Relaxed surfaces of LiReO4 (P3121)

Miller indices refer to the conventional cell with roughly a = 5.5 Å, c = 12.2 Å. A slab's termination, or an adsorbate's site, needn't be the most stable one. Unless it was free, the lattice is the bulk crystal's, which may come from another functional.

A (01-12) slab (15 Li, 60 O and 15 Re atoms), relaxed in r2SCAN:
90
Lattice="5.4311 0 0 0 15.2092 0 0 0 33.481" pbc="T T F"
O 1.677 6.015 7.053
O 0.915 1.341 8.133
Re 1.445 6.128 8.733
O 2.989 3.099 8.873
O 0.923 10.842 8.898
O 0.717 7.666 9.1
Li 4.264 14.106 9.217
Re 2.091 1.69 9.317
O 0.414 4.839 9.261
Li 5.315 9.278 9.273
O 3.178 12.502 9.276
O 3.186 0.345 9.467
O 2.983 6.023 9.528
O 0.59 13.556 9.594
Li 4.06 4.435 9.758
Re 1.573 12.154 9.812
O 1.307 1.95 10.84
O 4.306 9.554 10.86
O 1.58 11.719 11.48
O 4.139 4.054 11.691
O 0.677 5.857 12.592
Re 4.34 9.243 12.565
O 3.655 13.655 12.555
Li 1.546 1.67 12.697
O 3.346 7.88 12.923
Re 5.122 4.506 13.03
O 0.484 0.063 13.06
O 0.524 8.908 13.065
Li 2.572 12.124 13.083
O 3.341 1.179 13.21
Li 1.581 7.31 13.45
O 3.753 10.631 13.403
O 0.704 3.189 13.508
Re 4.276 14.968 13.497
O 4.118 4.935 14.37
O 1.582 12.447 14.683
O 4.187 14.552 15.172
O 1.459 7.013 15.373
O 0.916 1.266 16.275
Li 4.252 4.529 16.255
O 3.446 8.736 16.35
Re 1.569 12.131 16.383
O 3.175 2.941 16.549
Re 2.445 7.383 16.741
O 0.595 10.738 16.688
Li 5.198 14.988 16.741
O 0.595 4.028 16.793
O 3.175 11.826 16.932
Re 1.569 2.635 17.098
O 3.446 6.03 17.131
Li 4.252 10.238 17.226
O 0.916 13.501 17.206
O 1.459 7.753 18.108
O 4.187 0.214 18.309
O 1.582 2.32 18.798
O 4.118 9.832 19.111
Li 1.581 7.456 20.031
O 0.704 11.578 19.973
Re 4.276 15.008 19.984
O 3.753 4.136 20.078
O 3.341 13.588 20.271
Li 2.572 2.643 20.398
O 0.524 5.859 20.416
O 0.484 14.703 20.421
Re 5.122 10.261 20.451
O 3.346 6.886 20.558
Li 1.546 13.096 20.784
O 3.655 1.112 20.926
Re 4.34 5.524 20.916
O 0.677 8.91 20.889
O 4.139 10.713 21.79
O 1.58 3.048 22.001
O 4.306 5.213 22.621
O 1.307 12.817 22.641
Re 1.573 2.613 23.669
Li 4.06 10.331 23.723
O 0.59 1.211 23.887
O 2.983 8.744 23.953
O 3.186 14.421 24.014
O 3.178 2.264 24.205
Li 5.315 5.489 24.208
O 0.414 9.928 24.22
Re 2.091 13.077 24.164
Li 4.264 0.66 24.264
O 0.717 7.1 24.381
O 0.923 3.924 24.583
O 2.989 11.668 24.608
Re 1.445 8.638 24.748
O 0.915 13.426 25.348
O 1.677 8.752 26.428

A (10-12) slab (9 Li, 36 O and 9 Re atoms), relaxed in r2SCAN with the first 18 atoms held:
54
Lattice="5.4311 0 0 0 15.2092 0 0 0 26.6317" pbc="T T F"
O 3.602 14.857 11.98
O 0.674 7.343 12.097
Re 1.521 3.637 12.478
Li 4.211 11.214 12.513
O 1.473 1.912 12.555
O 4.113 9.279 12.625
O 3.146 4.19 12.65
O 0.569 11.804 12.869
Li 2.441 0.443 13.316
Re 5.104 8.047 13.316
O 0.569 4.29 13.762
O 4.113 6.815 14.006
O 3.146 11.904 13.981
Li 4.211 4.88 14.119
O 1.473 14.182 14.077
Re 1.521 12.457 14.154
O 0.674 8.752 14.535
O 3.602 1.237 14.652
O 3.436 7.064 7.281
O 1.828 11.923 8.557
O 4.092 4.796 8.793
Re 4.083 6.544 8.763
O 3.822 9.939 8.758
Li 1.422 13.685 8.834
O 0.27 7.125 8.949
O 2.87 14.826 9.243
Re 2.652 10.82 9.625
Li 4.865 3.544 9.855
O 0.107 14.389 9.978
O 3.12 7.113 10.088
O 4.385 1.74 10.255
Li 1.377 7.795 10.349
O 1.522 9.728 10.337
Re 4.098 0.04 10.376
O 0.881 4.114 10.947
O 3.433 11.761 10.868
O 0.881 11.98 15.685
O 3.433 4.333 15.764
Re 4.098 0.845 16.255
O 1.522 6.366 16.295
Li 1.377 8.299 16.282
O 4.385 14.355 16.377
O 3.12 8.981 16.543
O 0.107 1.705 16.653
Li 4.865 12.551 16.777
Re 2.652 5.274 17.006
O 2.87 1.268 17.389
O 0.27 8.97 17.683
Li 1.422 2.41 17.798
O 4.092 11.298 17.839
O 3.822 6.155 17.874
Re 4.083 9.55 17.869
O 1.828 4.171 18.075
O 3.436 9.03 19.351

A (10-10) slab (9 Li, 36 O and 9 Re atoms), relaxed in r2SCAN with the first 34 atoms held:
54
Lattice="5.4311 0 0 0 11.9512 0 0 0 32.2173" pbc="T T F"
O 0.674 3.299 11.927
O 0.887 9.418 11.963
O 4.113 1.451 12.71
O 4.188 7.283 12.912
O 3.146 10.5 13.268
O 3.284 4.668 13.434
Li 1.495 3.984 13.519
Re 1.521 9.959 13.474
Li 4.211 0 13.995
Re 4.237 5.976 14.04
O 0.569 11.267 14.08
O 0.431 5.434 14.246
O 1.473 8.652 14.602
O 1.398 2.533 14.804
O 3.39 0.684 15.587
O 3.602 6.517 15.55
Re 2.389 1.992 16.109
Li 2.441 7.967 16.109
O 3.39 3.299 16.631
O 3.602 9.418 16.667
O 1.398 1.451 17.413
O 1.473 7.283 17.615
O 0.431 10.5 17.971
O 0.569 4.668 18.137
Li 4.211 3.984 18.222
Re 4.237 9.959 18.177
Li 1.495 0 18.698
Re 1.521 5.976 18.743
O 3.284 11.267 18.783
O 3.146 5.434 18.949
O 4.188 8.652 19.305
O 4.113 2.533 19.508
O 0.674 0.684 20.29
O 0.887 6.517 20.254
O 3.086 9.241 7.275
O 5.292 10.707 8.182
Re 3.74 10.063 8.607
Li 0.966 0.048 8.98
O 2.703 11.377 9.06
O 3.897 8.963 9.947
O 0.156 1.031 10.319
O 3.708 3.114 10.486
Re 4.871 2.227 11.358
Li 4.696 8.479 11.52
Li 4.696 7.456 20.697
Re 4.871 1.756 20.86
O 3.708 0.87 21.731
O 0.156 2.953 21.898
O 3.897 6.972 22.27
Li 0.966 3.936 23.237
O 2.703 4.558 23.157
Re 3.74 5.872 23.61
O 5.292 5.228 24.035
O 3.086 6.694 24.943

A (10-10) slab (15 Li, 60 O and 15 Re atoms), relaxed in r2SCAN with the first 34 atoms held:
90
Lattice="5.4311 0 0 0 11.9512 0 0 0 41.6242" pbc="T T F"
O 3.39 3.299 16.631
O 3.602 9.418 16.667
O 1.398 1.451 17.413
O 1.473 7.283 17.615
O 0.431 10.5 17.971
O 0.569 4.668 18.137
Li 4.211 3.984 18.222
Re 4.237 9.959 18.177
Li 1.495 0 18.698
Re 1.521 5.976 18.743
O 3.284 11.267 18.783
O 3.146 5.434 18.949
O 4.188 8.652 19.305
O 4.113 2.533 19.508
O 0.674 0.684 20.29
O 0.887 6.517 20.254
Re 5.104 1.992 20.812
Li 5.156 7.967 20.812
O 0.674 3.299 21.334
O 0.887 9.418 21.37
O 4.113 1.451 22.117
O 4.188 7.283 22.319
O 3.146 10.5 22.675
O 3.284 4.668 22.841
Li 1.495 3.984 22.926
Re 1.521 9.959 22.881
Li 4.211 0 23.402
Re 4.237 5.976 23.447
O 0.569 11.267 23.487
O 0.431 5.434 23.653
O 1.473 8.652 24.009
O 1.398 2.533 24.211
O 3.39 0.684 24.993
O 3.602 6.517 24.957
O 2.3 9.007 8.021
O 4.26 10.995 8.236
Li 0.079 0.26 8.935
Re 2.929 10.219 9.032
O 1.701 11.406 9.355
O 4.67 1.529 10.039
O 3.476 9.516 10.521
Re 4.386 2.087 11.658
O 2.747 2.579 11.83
O 5.42 3.418 12.009
Li 4.339 9.023 12.108
O 0.761 9.606 12.353
O 4.711 0.806 12.77
O 4.27 7.329 13.006
Li 1.561 3.77 13.208
O 3.283 10.228 13.515
O 3.221 4.777 13.583
Re 1.616 9.82 13.831
O 0.483 5.304 14.13
Re 4.334 5.981 14.098
Li 4.446 11.701 14.319
O 1.537 8.342 14.713
O 0.833 11.059 14.739
O 1.48 2.452 14.759
O 3.469 0.662 15.664
O 3.902 6.51 15.691
Re 2.421 1.965 16.117
Li 2.621 7.812 16.213
Li 2.621 8.123 25.411
Re 2.421 2.019 25.507
O 3.902 9.424 25.934
O 3.469 3.322 25.96
O 1.48 1.531 26.865
O 0.833 4.876 26.885
O 1.537 7.593 26.911
Li 4.446 4.234 27.305
Re 4.334 9.953 27.526
O 0.483 10.631 27.494
Re 1.616 6.115 27.793
O 3.221 11.158 28.041
O 3.283 5.707 28.109
Li 1.561 0.214 28.416
O 4.27 8.606 28.618
O 4.711 3.178 28.854
O 0.761 6.329 29.271
Li 4.339 6.912 29.516
O 5.42 0.566 29.616
O 2.747 1.405 29.794
Re 4.386 1.897 29.966
O 3.476 6.419 31.103
O 4.67 2.455 31.585
O 1.701 4.529 32.269
Re 2.929 5.716 32.592
Li 0.079 3.723 32.689
O 4.26 4.94 33.388
O 2.3 6.928 33.603

A (11-22) slab (15 Li, 60 O and 15 Re atoms), relaxed in r2SCAN with the first 48 atoms held:
90
Lattice="9.4069 0 0 0 13.1273 0 0 0 29.745" pbc="T T F"
Li 2.114 5.512 11.693
Re 6.772 12.064 11.717
O 7.9 0.148 12.213
O 3.399 6.873 12.204
O 8.885 8.855 12.311
O 4.145 2.334 12.563
O 7.544 3.508 12.596
O 6.008 7.858 12.652
O 1.507 1.393 12.78
O 2.675 10.145 12.781
O 2.029 4.149 13.038
O 6.566 10.899 12.972
Re 4.703 6.955 13.331
Li 7.293 9.138 13.341
Li 0 0.37 13.378
Re 2.635 2.564 13.365
O 5.225 5.351 13.701
O 0.558 11.696 13.835
Li 6.817 4.388 14.165
Re 2.069 10.941 14.189
O 8.102 5.749 14.677
O 3.197 12.151 14.686
O 4.181 7.732 14.783
O 8.849 1.21 15.036
O 2.841 2.384 15.068
O 1.305 6.734 15.124
O 6.21 0.27 15.252
O 7.378 9.021 15.253
O 1.863 9.776 15.445
O 6.732 3.025 15.511
Re 7.338 1.44 15.837
Re 0 5.832 15.803
Li 2.59 8.015 15.813
Li 4.703 12.374 15.85
O 0.522 4.227 16.173
O 5.262 10.573 16.307
Li 2.114 3.265 16.637
Re 6.772 9.818 16.661
O 3.399 4.626 17.149
O 7.9 11.028 17.158
O 8.885 6.608 17.255
O 4.145 0.087 17.508
O 7.544 1.261 17.541
O 6.008 5.611 17.597
O 2.675 7.898 17.725
O 1.507 12.274 17.724
O 6.566 8.652 17.917
O 2.029 1.902 17.983
O 2.36 0.048 7.465
O 3.369 8.701 7.572
O 6.018 9.61 7.838
O 4.874 12.319 8.392
Li 6.463 11.324 8.478
Re 4.741 8.697 8.577
O 5.267 7.055 8.824
Re 3.32 12.957 8.852
Li 6.959 6.474 9.286
O 3.53 1.363 9.638
O 8.13 7.915 9.742
O 2.525 11.854 9.928
O 7.353 4.892 10.134
O 4.346 9.423 10.103
O 1.297 8.996 10.192
O 7.297 11.321 10.242
O 6.568 2.184 10.305
O 9.295 2.896 10.489
Li 2.74 10.186 10.813
Re 7.703 3.363 10.88
Re 0.022 8.069 10.872
Li 4.872 1.566 10.953
O 0.594 6.481 11.25
O 5.252 12.829 11.443
Li 7.234 6.923 18.105
Re 2.634 0.313 18.307
Re 4.695 4.709 18.288
Li 9.345 11.247 18.401
O 5.243 3.107 18.692
O 0.507 9.445 18.672
Li 6.608 1.912 19.074
Re 2.02 8.723 19.106
O 4.173 5.489 19.705
O 3.104 9.971 19.663
O 2.9 0.027 19.992
O 8.484 11.833 20.013
O 1.743 7.601 20.353
Li 3.873 11.461 20.498
O 7.004 1.027 20.646
O 5.724 11.635 20.709
Re 7.221 12.469 21.012
O 7.652 12.301 22.647

A (11-22) slab (24 Li, 96 O and 24 Re atoms), relaxed in r2SCAN with the first 46 atoms held:
144
Lattice="9.4069 0 0 0 13.1273 0 0 0 37.1616" pbc="T T F"
O 1.863 9.776 15.445
O 6.732 3.025 15.511
Re 7.338 1.44 15.837
Re 0 5.832 15.803
Li 2.59 8.015 15.813
Li 4.703 12.374 15.85
O 0.522 4.227 16.173
O 5.262 10.573 16.307
Li 2.114 3.265 16.637
Re 6.772 9.818 16.661
O 3.399 4.626 17.149
O 7.9 11.028 17.158
O 8.885 6.608 17.255
O 4.145 0.087 17.508
O 7.544 1.261 17.541
O 6.008 5.611 17.597
O 2.675 7.898 17.725
O 1.507 12.274 17.724
O 6.566 8.652 17.917
O 2.029 1.902 17.983
Re 2.635 0.317 18.309
Re 4.703 4.708 18.275
Li 7.293 6.891 18.286
Li 0 11.25 18.322
O 5.225 3.104 18.645
O 0.558 9.449 18.78
Li 6.817 2.141 19.11
Re 2.069 8.694 19.133
O 8.102 3.502 19.621
O 3.197 9.905 19.63
O 4.181 5.485 19.727
O 2.841 0.137 20.013
O 8.849 12.091 19.98
O 1.305 4.487 20.069
O 7.378 6.774 20.197
O 6.21 11.15 20.196
O 1.863 7.529 20.389
O 6.732 0.778 20.455
Re 0 3.585 20.747
Li 2.59 5.768 20.758
Li 4.703 10.127 20.794
Re 7.338 12.321 20.781
O 0.522 1.98 21.118
O 5.262 8.326 21.252
Li 2.114 1.018 21.582
Re 6.772 7.571 21.605
O 3.395 8.691 7.548
O 1.93 0.05 7.612
O 5.972 9.741 7.907
O 4.537 12.405 8.345
Li 6.179 11.523 8.48
Re 4.747 8.713 8.579
O 5.362 7.095 8.755
Re 2.997 12.977 8.921
Li 6.997 6.357 9.214
O 3.219 1.375 9.715
O 8.133 7.778 9.765
O 7.485 4.755 10.01
O 2.338 11.821 10.034
O 4.28 9.352 10.124
O 1.268 8.872 10.299
O 6.833 11.636 10.285
O 6.355 2.193 10.38
O 9.141 2.532 10.462
Li 2.675 10.12 10.812
Re 7.649 3.247 10.855
Li 4.586 1.754 10.958
Re 9.27 8.177 11
O 4.961 13.119 11.765
O 0.288 6.742 11.863
Re 6.446 12.249 11.852
O 8.587 9.305 12.118
O 7.716 0.171 12.379
O 3.947 2.745 12.475
O 3.314 6.855 12.536
O 7.574 3.526 12.566
O 5.99 7.793 12.731
O 1.495 1.404 12.844
O 2.593 10.197 12.764
Li 1.62 6.075 12.984
O 6.256 10.949 12.973
O 1.648 4.204 13.227
Li 9.355 0.379 13.346
Li 7.108 9.281 13.322
Re 2.488 2.698 13.391
Re 4.721 6.943 13.533
O 5.224 5.336 13.897
O 0.532 11.743 13.911
Li 6.829 4.321 14.103
Re 2.045 10.971 14.206
O 8.088 5.724 14.712
O 3.199 12.155 14.7
O 8.853 1.223 15.043
O 1.3 6.71 15.031
O 4.308 7.754 15.004
O 2.864 2.458 15.06
O 7.375 9.04 15.238
O 6.214 0.265 15.252
O 7.893 8.8 22.067
O 3.454 2.308 22.16
O 8.882 4.358 22.199
O 4.166 10.972 22.478
O 7.535 12.148 22.488
O 2.726 5.616 22.648
O 1.505 10.096 22.64
O 5.992 3.414 22.691
O 6.598 6.418 22.876
O 2.09 12.82 22.954
Li 0.011 9.03 23.159
Re 4.711 2.457 23.332
Li 7.351 4.663 23.341
Re 2.654 11.22 23.267
O 0.618 7.246 23.599
O 5.305 0.886 23.735
Re 2.176 6.597 23.96
Li 6.967 13.081 24.123
O 3.272 7.907 24.205
O 8.283 1.276 24.584
O 4.09 3.212 24.76
O 8.815 9.813 24.801
O 2.825 11.032 24.979
O 7.44 4.55 25.248
O 6.095 9.163 25.165
O 2.087 5.629 25.387
O 1.163 2.639 25.606
Li 4.592 8.026 25.625
O 6.989 11.796 25.62
Li 2.58 3.833 25.725
Re 7.405 10.124 25.746
O 5.23 6.224 25.801
Re 9.36 1.437 25.933
O 0.734 13.041 26.24
Re 6.579 5.393 26.5
Li 2.009 11.74 26.556
O 3.634 8.372 27.244
O 8.478 1.89 27.312
O 7.624 6.547 27.278
O 7.745 9.689 27.384
O 5.995 4.275 27.641
Li 8.536 8.006 28.007
O 2.228 10.681 28.058
O 0.974 8.146 28.231
Re 2.485 8.994 28.38
O 3.092 8.81 29.957

A (10-11) slab (18 Li, 72 O and 18 Re atoms), relaxed in r2SCAN with the first 38 atoms held:
108
Lattice="10.8621 0 0 2.7155 12.8434 0 0 0 27.6501" pbc="T T F"
Li 5.156 5.691 11.637
Li 10.587 5.691 11.637
Li 1.495 1.21 12.145
Li 6.926 1.21 12.145
O 3.284 1.878 12.316
O 8.715 1.878 12.316
O 6.318 6.837 12.687
O 11.749 6.837 12.687
O 4.188 4.503 12.788
O 9.619 4.503 12.788
O 4.113 12.233 12.809
O 9.544 12.233 12.809
O 6.105 10.226 12.86
O 11.536 10.226 12.86
O 5.862 2.294 13.352
O 11.293 2.294 13.352
Re 4.237 2.873 13.359
Re 9.668 2.873 13.359
Re 5.104 11.252 13.825
Re 10.535 11.252 13.825
Re 1.521 6.787 14.291
Re 6.952 6.787 14.291
O 3.146 7.366 14.298
O 8.578 7.366 14.298
O 4.113 10.271 14.841
O 9.544 10.271 14.841
O 6.105 12.278 14.79
O 11.536 12.278 14.79
O 1.473 5.158 14.862
O 6.904 5.158 14.862
O 3.602 2.823 14.963
O 9.033 2.823 14.963
O 6 7.782 15.334
O 11.431 7.782 15.334
Li 4.211 8.45 15.505
Li 9.642 8.45 15.505
Li 2.441 3.969 16.013
Li 7.872 3.969 16.013
O 10.874 3.886 7.699
Li 9.588 2.508 7.967
Li 4.02 2.885 7.982
O 5.714 3.617 7.996
O 10.102 0.718 8.08
O 11.928 6.474 8.122
O 2.714 4.187 8.344
Li 12.353 8.319 8.276
O 9.002 8.462 8.29
O 4.002 1.106 8.491
O 7.297 5.86 8.453
O 3.328 8.628 8.498
O 8.76 12.008 8.534
Re 1.133 4.818 8.622
O 3.915 11.683 8.85
O 8.327 3.321 9.05
Re 6.903 4.317 9.051
Re 2.73 12.769 9.422
Re 5.058 0.161 9.503
O 11.316 9.001 9.779
Re 9.633 8.467 9.863
O 5.753 9.129 9.936
Re 4.146 8.523 10.024
O 11.619 4.695 10.295
O 12.427 11.876 10.34
O 0.754 1.145 10.408
O 6.071 1.228 10.425
O 4.177 6.859 10.488
O 9.575 6.858 10.493
O 6.84 12.012 10.567
O 6.271 4.477 10.654
O 8.715 9.518 10.881
Li 12.308 10.128 11.126
Li 6.913 10.185 11.107
O 3.245 9.405 11.203
O 0.492 0.223 16.451
Li 6.931 12.307 16.544
Li 12.268 12.343 16.527
O 6 0.183 16.677
O 3.54 5.193 17.011
O 12.161 10.506 17.039
O 1.435 2.787 17.126
O 6.889 2.8 17.182
O 3.286 8.478 17.204
O 9.02 8.51 17.286
O 7.081 10.567 17.349
O 8.918 4.913 17.386
Re 1.405 1.127 17.603
O 3.007 0.504 17.687
Re 6.908 1.172 17.764
O 8.583 0.617 17.877
Re 2.203 9.489 18.108
Re 8.26 9.71 18.279
Re 4.161 5.397 18.614
O 5.557 6.432 18.606
O 9.427 10.814 18.859
O 11.99 8.493 19.045
O 0.61 1.02 19.138
Re 9.232 4.764 19.071
O 4.595 3.876 19.241
O 3.112 10.485 19.153
O 6.216 1.149 19.312
Li 9.62 1.254 19.392
O 10.797 5.403 19.413
O 9.165 3.101 19.548
O 2.946 6.084 19.648
O 7.495 8.893 19.612
Li 12.084 6.744 19.654
Li 6.876 7.139 19.7
O 8.069 5.676 19.961
